Relaxed structures from a DFT study of gaseous Co(MeCp)2; name: bis(methylcyclopentadienyl)cobalt

They can include metastable forms and fragments. An ion may have rearranged or come apart. Learned potentials proposed many of the starting structures.

The neutral form of Co(MeCp)2 (12 C, 1 Co and 14 H atoms, doublet), relaxed in ωB97X-D3(BJ):
27
pbc="F F F"
Co -0.283 0.1 0.646
C -2.037 0.455 -0.524
C -1.294 -0.674 -1
C -0.757 -0.848 -2.391
C -1.299 -1.674 0.03
C -1.917 -1.117 1.168
C -2.368 0.21 0.827
H -2.222 1.373 -1.081
H -1.524 -1.291 -3.049
H 0.118 -1.514 -2.401
H -0.459 0.117 -2.827
H -0.828 -2.655 -0.038
H -2.032 -1.595 2.14
H -2.885 0.895 1.499
C 1.72 -0.344 1.246
C 1.682 0.537 0.116
C 2.336 0.29 -1.213
C 1.055 1.761 0.529
C 0.595 1.583 1.85
C 1.003 0.273 2.294
H 2.146 -1.347 1.253
H 2.336 -0.781 -1.463
H 1.819 0.831 -2.019
H 3.384 0.632 -1.197
H 0.89 2.633 -0.104
H 0.026 2.303 2.438
H 0.796 -0.156 3.274

The cation of Co(MeCp)2 (12 C, 1 Co and 14 H atoms, charge +1, singlet), relaxed in ωB97X-D3(BJ):
27
pbc="F F F"
Co 0.343 -0.266 -0.541
C -0.99 -1.619 0.167
C -1.672 -0.426 -0.231
C -2.547 0.43 0.631
C -1.374 -0.216 -1.617
C -0.531 -1.275 -2.068
C -0.29 -2.143 -0.962
H -0.979 -2.034 1.175
H -3.595 0.108 0.519
H -2.488 1.488 0.338
H -2.28 0.334 1.692
H -1.708 0.633 -2.213
H -0.11 -1.378 -3.068
H 0.347 -3.028 -0.968
C 0.993 1.618 -0.171
C 1.196 0.797 0.984
C 0.653 1.042 2.358
C 2.032 -0.294 0.58
C 2.351 -0.137 -0.802
C 1.704 1.045 -1.268
H 0.367 2.51 -0.209
H -0.266 1.642 2.324
H 0.449 0.098 2.883
H 1.396 1.6 2.949
H 2.339 -1.124 1.217
H 2.943 -0.825 -1.406
H 1.715 1.421 -2.291

The anion of Co(MeCp)2 (12 C, 1 Co and 14 H atoms, charge -1, triplet), relaxed in ωB97X-D3(BJ):
27
pbc="F F F"
Co -0.464 0.182 -0.418
C 0.255 2.271 -0.75
C 1.303 1.507 -0.156
C 1.937 1.757 1.186
C 1.666 0.485 -1.082
C 0.844 0.615 -2.241
C -0.031 1.718 -2.036
H -0.241 3.131 -0.294
H 2.794 2.456 1.124
H 2.306 0.816 1.627
H 1.207 2.185 1.892
H 2.435 -0.274 -0.919
H 0.866 -0.033 -3.12
H -0.791 2.075 -2.734
C -1.156 -0.684 1.542
C -0.72 -1.734 0.68
C 0.421 -2.68 0.937
C -1.59 -1.747 -0.452
C -2.554 -0.706 -0.29
C -2.286 -0.05 0.943
H -0.69 -0.41 2.491
H 1.209 -2.192 1.535
H 0.102 -3.589 1.483
H 0.883 -3.005 -0.01
H -1.523 -2.439 -1.295
H -3.35 -0.453 -0.994
H -2.833 0.802 1.35
